Relaxed structures: Fe3Sn2 with Pt on 3 of 12 Fe sites

The cell and atoms relaxed within their starting symmetry. The learned potential PET-MAD chose the sites of any additives.

The crystal (Fe9Pt3Sn8), relaxed in r2SCAN:
20
Lattice="5.4478 -0.099 0.0332 -2.8529 7.0051 0.0082 0.0951 -2.0759 9.1958" pbc="T T T"
Pt 2.638 2.05 0.421
Sn -0.044 2.223 0.501
Sn -0.248 6.57 1.488
Pt 1.229 4.391 1.84
Fe -1.582 4.138 1.862
Pt 4.154 1.446 2.861
Fe 1.494 1.801 2.899
Sn 0.162 -0.699 3.189
Sn -0.105 3.81 4.141
Fe 2.652 3.608 4.18
Sn 2.801 1.019 5.165
Fe 0.116 1.224 5.207
Sn 2.671 5.461 6.199
Fe 1.259 3.077 6.416
Fe -1.356 3.161 6.449
Fe 1.333 0.694 7.363
Fe 4.276 0.67 7.36
Sn 2.811 -1.733 7.545
Fe -0.059 2.687 8.554
Sn 2.698 2.705 8.732
